Relaxed structures: amorphous Si59B41 oxynitride with 11% N

A learned potential made each cell by melting and quenching, and DFT then relaxed it at 0 K.

A cell of the glass, with its volume free (B15N7O56Si22), relaxed in r2SCAN+rVV10:
100
Lattice="11.3483 0 0 0 11.3483 0 0 0 11.3483" pbc="T T T"
O 1.755 0.377 0.29
B 7.931 1.641 0.455
N 5.063 8.543 0.848
O 9.092 2.222 0.864
O 5.261 3.329 0.934
Si 6.306 7.408 0.855
O 7.717 4.43 1
O 5.563 5.956 1.042
O 4.337 0.715 1.079
O 10.48 4.444 1.094
O 9.952 10.589 1.061
B 2.225 6.619 1.214
Si 11.022 5.962 1.292
O 6.918 1.398 1.418
Si 2.755 0.5 1.546
Si 5.385 1.833 1.527
Si 9.115 3.704 1.491
Si 6.182 4.572 1.491
O 1.154 6.089 1.918
O 3.018 7.512 1.88
O 7.42 7.544 2.003
B 4.106 8.347 1.953
O 9.946 6.695 2.237
O 2.589 1.883 2.429
B 9.543 10.408 2.363
O 2.531 10.651 2.57
Si 8.798 7.641 2.842
O 9.268 9.176 2.894
O 8.992 3.653 3.077
O 6.071 4.519 3.123
O 4.349 8.99 3.137
O 9.394 0.168 3.15
O 4.88 2.225 3.25
B 3.387 2.232 3.44
Si 3.215 9.911 3.881
Si 5.794 3.415 4.241
O 8.511 7.027 4.297
O 2.895 2.703 4.591
Si 8.769 3.293 4.61
O 3.966 11.133 4.719
Si 9.45 0.423 4.76
O 7.174 2.882 4.816
N 2.142 9.081 4.806
O 9.647 2.029 5.024
O 10.722 11.008 5.342
O 4.762 3.863 5.401
O 9.155 4.613 5.429
O 8.021 0.061 5.456
B 3.486 3.411 5.617
Si 8.735 6.16 5.629
B 1.452 9.445 5.832
Si 4.213 0.07 6.316
O 5.67 0.823 6.43
O 7.272 6.125 6.353
O 9.867 6.86 6.545
B 10.779 10.494 6.688
Si 7.145 0.178 6.807
N 2.697 3.51 6.82
O 9.741 9.519 6.886
O 0.775 9.804 6.87
N 2.934 0.954 7.012
O 4.252 10.008 7.125
B 2.158 2.186 7.198
O 6.818 10.079 7.432
O 5.601 7.782 7.607
Si 9.649 8.106 7.584
O 10.629 0.194 7.671
Si 6.925 6.873 7.735
B 2.704 4.518 7.787
O 7.91 1.007 7.966
Si 5.48 9.359 7.967
B 2.069 0.592 8.134
N 1.125 1.736 8.103
O 8.15 7.867 8.153
B 11.077 1.315 8.277
N 2.708 5.39 8.699
O 10.683 7.972 8.821
O 6.93 5.815 8.972
O 2.251 11.032 9.096
O 10.145 1.84 9.174
Si 8.795 0.893 9.321
O 1.623 7.825 9.3
B 0.444 8.456 9.473
O 5.288 9.657 9.563
Si 2.67 6.666 9.754
O 4.083 7.446 9.85
O 9.197 10.765 9.88
B 7.583 6.447 10.008
O 8.893 6.191 10.299
N 0.317 9.619 10.384
O 7.732 1.375 10.5
Si 1.781 10.49 10.545
Si 4.397 8.823 10.639
O 6.902 7.391 10.72
B 9.735 7.153 10.79
Si 10.04 9.885 10.943
O 9.326 8.431 11.064
O 3.021 9.588 11.05
O 10.98 6.734 11.216
O 2.364 6.193 11.281

A cell of the glass, with its volume free (B15N7O56Si22), relaxed in r2SCAN+rVV10:
100
Lattice="10.7871 0 0 0 10.7871 0 0 0 10.7871" pbc="T T T"
O 4.809 9.76 0.032
B 8.471 0.565 0.168
O 7.964 5.919 0.195
O 2.812 4.994 0.267
O 10.605 5.067 0.333
B 0.049 6.434 0.287
Si 2.052 3.552 0.415
O 3.164 2.415 0.808
O 3.443 7.554 0.784
O 0.172 9.536 0.86
O 5.302 3.414 0.987
N 10.015 7.304 1.058
Si 4.229 8.889 1.251
O 8.121 0.063 1.386
B 4.366 2.447 1.405
B 5.378 4.608 1.498
B 0.117 8.362 1.528
B 10.604 4.48 1.629
Si 8.739 6.295 1.637
N 0.882 3.524 1.72
N 5.392 5.721 2.097
O 5.523 8.439 2.088
O 3.17 9.748 2.135
O 4.749 1.584 2.373
O 1.04 8.181 2.508
N 9.69 5.062 2.609
B 8.713 10.581 2.574
N 7.713 6.987 2.839
Si 6.013 7.068 2.82
B 1.352 3.203 3.051
O 8.776 9.341 3.12
Si 2.174 9.087 3.236
O 2.677 3.515 3.268
O 9.197 0.804 3.362
Si 5.319 1.768 3.877
O 6.91 1.774 3.967
O 0.512 2.726 4.004
O 10.036 7.284 4.037
Si 8.571 7.984 3.954
O 3.041 8.07 4.121
O 1.521 10.254 4.156
Si 10.054 5.675 4.254
O 5.551 7.262 4.38
O 4.912 3.214 4.486
Si 8.237 1.169 4.622
Si 3.52 3.997 4.57
O 4.729 0.507 4.706
O 3.645 5.585 4.7
O 0.734 5.279 4.849
Si 4.046 7.131 4.946
B 0.866 10.381 5.349
O 9.061 2.28 5.44
Si 10.683 2.292 5.443
O 7.801 10.607 5.434
O 9.005 5.565 5.571
N 8.14 8.145 5.644
O 0.366 0.793 5.748
O 2.631 3.573 5.84
B 5.038 0.143 5.983
B 8.303 9.517 6.121
Si 1.359 4.535 6.182
O 0.678 9.298 6.166
O 4.899 9.611 6.314
O 0.261 3.412 6.576
N 3.796 7.509 6.609
Si 8.767 6.792 6.663
O 5.428 1.089 6.875
B 3.866 8.936 6.909
O 9.082 9.751 7.229
O 1.874 5.599 7.278
O 10.187 7.346 7.264
Si 10.491 8.933 7.415
O 4.427 5.013 7.635
Si 3.345 6.23 7.647
O 2.946 9.664 7.624
O 1.777 0.972 7.999
O 7.599 1.934 8.068
O 7.986 6.351 8.054
B 2.763 0.06 8.309
Si 6.024 1.662 8.257
B 5.273 4.398 8.513
O 10.16 2.053 8.589
O 5.253 3.033 8.594
O 0.277 9.281 8.89
Si 0.877 1.774 9.112
Si 8.703 2.493 9.115
O 3.348 6.821 9.135
O 8.59 4.095 9.204
O 6.111 5.12 9.329
O 3.542 0.356 9.375
Si 7.704 5.429 9.417
O 5.871 0.581 9.474
O 1.518 3.122 9.727
B 4.736 10.73 9.896
O 9.059 10.484 10.06
Si 10.632 10.138 10.198
O 0.712 0.71 10.317
O 1.143 6.931 10.438
O 8.349 1.883 10.606
Si 2.707 6.545 10.575

A cell of the glass, with its volume free (B15N7O56Si22), relaxed in r2SCAN+rVV10:
100
Lattice="11.2867 0 0 0 11.2867 0 0 0 11.2867" pbc="T T T"
O 7.636 4.431 0.611
O 5.668 1.179 0.681
O 5.044 7.103 0.812
O 5.629 9.684 0.752
O 2.893 5.157 0.969
O 9.977 1.805 1.054
Si 2.18 9.789 1.171
N 2.596 0.193 1.323
O 5.213 4.286 1.641
Si 4.905 8.513 1.614
O 3.096 2.709 1.744
O 3.33 8.814 1.767
N 0.726 9.279 1.792
Si 6.774 4.119 1.96
Si 3.651 4.186 2.006
Si 6.156 1.208 2.208
B 10.023 1.83 2.416
O 7.264 0.083 2.52
Si 3.209 1.267 2.465
O 6.981 2.599 2.477
B 0.389 8.318 2.569
O 4.757 1.098 3.003
O 10.853 2.775 2.992
O 7.23 5.123 3.141
O 5.479 8.488 3.127
O 9.364 0.98 3.268
O 0.022 7.351 3.357
B 8.191 0.321 3.513
O 3.318 4.62 3.526
O 2.345 1.317 3.847
B 3.414 5.888 4.03
O 4.632 6.501 4.032
B 4.758 7.88 4.125
Si 10.825 3.495 4.446
O 0.231 4.947 4.377
O 2.304 6.576 4.407
B 7.246 5.015 4.491
Si 0.708 6.451 4.567
O 9.281 3.788 4.807
O 3.395 10.719 4.779
O 7.836 11.237 4.771
B 2.616 0.545 4.933
O 4.126 8.532 5.125
O 7.031 3.814 5.193
O 7.458 6.142 5.239
B 3.159 9.479 5.287
B 8.228 3.168 5.42
O 10.89 0.004 5.564
O 0.224 2.661 5.643
O 1.947 9.222 5.871
O 0.31 7.146 5.965
O 2.089 0.871 6.148
O 8.412 2.065 6.184
Si 7.73 0.569 6.27
Si 0.505 1.204 6.266
B 7.679 6.117 6.581
N 6.166 0.725 6.823
Si 0.939 8.389 6.83
Si 10.337 10.762 7.038
O 8.74 5.506 7.139
O 8.723 10.89 7.174
B 5.242 1.487 7.27
N 4.199 6.702 7.314
O 10.949 9.281 7.318
B 5.467 6.791 7.351
O 6.775 6.794 7.39
N 11.192 0.755 7.826
O 4.282 2.223 7.803
O 1.902 5.312 7.928
O 1.801 7.863 8.093
Si 2.854 6.624 8.284
B 9.189 5.027 8.35
O 10.529 5.055 8.527
O 0.855 2.992 8.636
Si 0.748 4.588 8.818
Si 0.133 1.657 9.23
O 8.32 4.511 9.286
Si 4.232 2.424 9.459
O 5.838 2.425 9.77
N 3.435 6.467 9.928
N 6.067 8.081 9.882
O 6.33 11.064 9.887
O 10.034 2.022 9.971
O 3.48 3.722 10.016
O 3.592 1.061 10.053
O 5.916 5.45 10.188
O 1.161 4.966 10.346
B 7.496 7.873 10.325
O 1.049 0.989 10.373
Si 7.496 5.219 10.486
O 8.158 6.718 10.546
Si 5.042 6.815 10.475
Si 6.525 1.224 10.61
Si 6.394 9.628 10.608
Si 2.75 5.066 10.659
O 7.971 9.115 10.709
O 2.295 9.963 10.792
Si 2.416 0.322 10.891
O 8.033 1.508 11.009
B 9.363 1.771 11.13

A cell of the glass, with its volume free (B15N7O56Si22), relaxed in r2SCAN+rVV10:
100
Lattice="11.129 0 0 0 11.129 0 0 0 11.129" pbc="T T T"
O 7.951 8.401 -0.001
N 4.6 2.274 0.126
Si 6.734 9.329 0.559
B 1.581 1.04 1.082
Si 0.828 6.08 1.057
B 10.364 9.806 1.237
O 10.367 5.898 1.343
Si 10.312 2.226 1.438
O 7.149 10.672 1.374
N 2.811 0.381 1.495
Si 3.833 1.812 1.486
O 1.623 4.712 1.464
O 0.53 9.466 1.451
O 5.873 8.383 1.559
O 8.896 1.476 1.656
O 0.39 1.129 1.788
O 1.641 7.179 1.93
Si 8.328 0.109 2.328
O 9.556 10.17 2.276
N 2.696 2.788 2.41
O 10.328 3.511 2.392
O 5.014 1.656 2.64
B 2.049 4.071 2.581
Si 1.358 8.622 2.551
O 8.215 5.048 2.724
Si 9.866 5.09 2.711
B 6.351 7.767 2.678
B 2.864 10.773 2.748
O 2.733 9.429 2.848
O 5.99 6.479 2.932
O 5.878 3.996 3.52
O 7.252 8.431 3.477
Si 6.876 5.284 3.577
O 3.002 0.386 3.924
O 7.873 0.409 3.871
Si 2.51 1.933 3.887
Si 5.27 2.594 3.91
O 0.527 8.476 3.911
N 1.954 4.508 4.011
N 10.543 5.808 4.003
O 10.875 10.813 4.636
O 1.135 1.995 4.665
O 3.726 2.894 4.696
B 7.858 8.48 4.704
O 9.133 8.895 4.738
B 3.079 4.223 4.821
Si 0.669 5.413 4.936
Si 10.684 9.22 4.936
O 5.959 1.762 5.047
O 7.148 5.552 5.135
Si 7.052 0.601 5.274
Si 0.076 1.039 5.409
O 9.928 1.964 5.683
O 1.742 6.507 5.685
O 6.375 10.337 5.677
O 3.597 4.987 5.791
N 7.176 8.122 5.975
B 2.981 6.213 6.141
O 0.066 4.653 6.297
Si 7.399 6.48 6.442
O 11.045 8.771 6.444
B 6.437 9.236 6.522
O 7.744 1.195 6.613
O 0.652 0.61 6.838
O 8.887 6.086 6.933
O 3.737 6.992 6.968
Si 9.065 1.989 7.066
O 2.061 9.44 7.241
Si 9.955 4.911 7.323
B 0.951 8.606 7.319
O 9.065 3.534 7.533
O 6.277 6.169 7.561
O 5.808 9.33 7.738
O 2.864 0.911 8.147
O 2.881 3.286 8.143
Si 4.792 6.472 8.113
O 9.652 1.012 8.262
O 0.854 7.7 8.337
Si 0.118 0.8 8.359
B 2.239 2.106 8.417
Si 2.368 10.483 8.45
B 4.076 3.789 8.501
O 4.228 5.095 8.711
O 10.607 5.419 8.719
O 5.153 2.918 8.844
N 0.86 2.234 8.915
O 0.861 10.688 9.14
Si 5.036 9.146 9.16
O 4.818 7.547 9.311
O 3.602 9.884 9.279
Si 11.101 6.816 9.37
O 9.789 7.65 9.849
B 4.964 2.513 10.069
B 0.656 2.302 10.345
O 5.883 9.754 10.388
O 0.947 6.445 10.617
B 9.224 8.574 10.663
O 10.601 2.585 10.979
O 1.719 1.786 11.062
O 9.911 9.702 11.072

A cell of the glass, with its volume free (B15N7O54Si21), relaxed in r2SCAN+rVV10:
97
Lattice="10.8896 0 0 0 10.8896 0 0 0 10.8896" pbc="T T T"
O 9.273 5.468 0.028
O 1.648 1.949 0.09
B 0.286 2.039 0.215
O 6.732 2.612 0.161
Si 7.716 8.331 0.212
O 10.409 0.915 0.313
O 10.634 3.282 0.269
O 2.689 6.523 0.264
N 8.749 9.716 0.317
O 2.821 10.537 0.749
Si 3.879 5.584 0.783
B 1.913 9.539 1.009
Si 9.331 0.112 1.219
Si 2.502 1.17 1.213
O 5.086 6.535 1.242
B 6.835 3.208 1.4
Si 8.494 5.644 1.425
N 7.638 7.113 1.395
O 3.871 1.944 1.48
O 7.549 4.348 1.619
O 8.201 1.109 1.954
O 3.423 4.838 2.141
Si 6.177 7.112 2.282
O 1.35 9.388 2.251
O 6.103 2.74 2.468
O 1.578 1.073 2.56
O 9.495 5.743 2.675
Si 4.844 1.774 2.761
O 5.92 8.616 2.8
N 10.008 10.687 2.792
O 1.223 6.067 2.861
O 5.177 0.21 2.957
Si 0.765 10.65 3.113
Si 2.638 5.501 3.41
Si 8.811 0.82 3.47
O 6.327 6.136 3.549
Si 10.737 5.782 3.647
Si 5.162 9.689 3.733
O 3.424 6.791 4.012
O 3.676 9.151 4.032
O 4.057 2.231 4.116
O 9.393 2.098 4.261
O 0.029 4.317 4.329
O 7.776 0.039 4.407
B 3.797 3.514 4.512
N 2.471 4.137 4.475
B 3.148 8.014 4.592
O 0.963 10.607 4.705
B 1.154 3.673 4.81
O 4.857 4.322 4.775
Si 6.117 5.301 4.891
O 10.599 6.77 4.925
O 7.478 4.476 5.23
O 5.852 9.896 5.205
B 6.946 10.679 5.451
O 0.817 2.625 5.632
Si 10.116 2.185 5.722
O 2.349 8.114 5.688
B 0.289 10.604 5.898
B 10.566 6.126 6.148
O 5.84 6.293 6.155
O 10.238 0.646 6.263
B 2.119 9.22 6.482
Si 8.348 4.525 6.609
O 7.176 0.325 6.687
O 9.211 3.141 6.679
O 9.349 5.787 6.655
O 0.833 5.772 6.798
N 0.696 9.568 6.811
N 3.106 10.08 6.942
B 3.88 0.142 7.251
O 4.778 1.043 7.593
Si 5.967 5.842 7.713
O 7.273 4.854 7.807
Si 6.279 0.449 8.034
B 0.03 9.575 8.009
O 4.676 4.948 8.109
Si 1.143 5.517 8.378
O 6 7.176 8.612
O 5.884 9.861 8.564
O 2.447 4.624 8.752
O 1.476 7.028 8.914
O 7 1.483 9.016
O 10.739 4.729 8.956
B 3.773 4.723 9.098
N 10.245 9.698 9.076
Si 5.427 8.508 9.343
O 3.818 8.297 9.506
O 8.579 3.184 9.596
O 8.568 7.982 9.732
B 7.45 2.459 9.897
B 9.301 9.176 9.927
Si 9.773 4.165 10.122
Si 2.413 7.675 10.066
O 4.221 4.624 10.409
O 6.155 8.678 10.779
O 1.535 8.743 10.871

A cell of the glass, with its volume free (B15N7O56Si22), relaxed in r2SCAN+rVV10:
100
Lattice="11.1643 0 0 0 11.1643 0 0 0 11.1643" pbc="T T T"
O 6.56 2.552 0.059
Si 4.975 2.959 0.233
O 0.463 2.005 0.313
O 8.026 7.698 0.309
Si 6.415 7.812 0.299
O 6.693 11.067 0.491
O 8.879 1.398 0.57
O 0.744 10.03 0.671
O 4.46 4.413 0.775
Si 3.128 5.364 0.759
O 9.853 5.846 0.838
O 3.517 10.263 1.014
O 4.312 1.85 1.231
O 3.432 6.864 1.312
O 1.924 4.658 1.625
O 9.416 3.72 1.692
O 5.832 7.962 1.783
B 9.518 5.045 1.904
Si 9.163 2.15 1.951
B 0.699 9.951 2.008
Si 4.436 7.505 2.437
B 4.399 1.776 2.609
Si 3.25 10.357 2.618
O 10.946 9.177 2.661
O 10.353 1.469 2.84
O 7.8 2.026 2.849
O 1.646 10.548 2.796
O 9.354 5.634 3.142
Si 1.361 4.73 3.158
O 4.939 2.844 3.283
O 0.491 6.088 3.322
N 3.718 8.801 3.337
N 3.879 0.648 3.352
O 4.808 6.219 3.35
B 10.354 6.431 3.641
O 0.431 3.537 3.704
O 2.672 4.72 4.08
Si 10.741 2.27 4.215
Si 11.156 8.801 4.243
O 10.111 7.55 4.405
Si 7.867 1.921 4.465
Si 3.966 5.553 4.557
O 1.439 8.243 4.645
B 3.44 0.903 4.735
O 7.545 0.359 4.823
O 9.294 2.567 4.915
Si 5.168 3.014 4.9
Si 3.014 8.272 4.862
O 2.46 0.076 5.21
O 6.721 2.754 5.22
O 11.029 10.121 5.191
O 0.398 1.497 5.348
O 4.906 4.541 5.348
O 3.46 6.811 5.394
N 4.014 1.927 5.595
O 5.55 10.486 5.669
Si 0.945 0.044 5.789
B 6.74 11.137 5.855
O 3.396 9.12 6.155
Si 4.609 9.859 6.863
B 3.831 2.213 7.013
O 7.088 0.27 7.139
O 4.893 2.921 7.531
N 1.083 10.901 7.469
O 5.473 8.805 7.698
O 9.547 10.723 7.749
O 3.899 10.937 7.826
N 2.638 1.97 7.868
O 2.484 4.447 7.938
O 11.153 8.505 8.132
B 6.651 8.397 8.227
O 6.862 7.048 8.342
Si 10.956 10.126 8.269
Si 8.029 10.841 8.293
Si 2.452 0.311 8.365
B 2.068 3.163 8.358
O 7.626 9.29 8.6
O 0.663 6.3 8.72
B 5.089 3.481 8.762
O 5.947 4.544 8.864
B 11.017 7.399 8.921
Si 1.639 5.124 9.189
N 1.08 3.467 9.427
Si 6.679 5.855 9.421
O 7.799 0.735 9.495
O 11.035 10.577 9.813
O 4.451 2.93 9.85
O 10.086 7.393 9.904
O 8.175 5.516 9.982
N 2.274 11.008 10.08
O 2.559 5.588 10.418
O 4.695 11.102 10.366
B 0.728 2.71 10.517
B 0.965 10.598 10.628
O 5.849 6.505 10.671
O 5.836 9.086 10.657
Si 9.05 6.603 10.837
B 5.747 10.412 10.927
B 3.466 10.819 10.902
Si 7.462 1.189 11.016
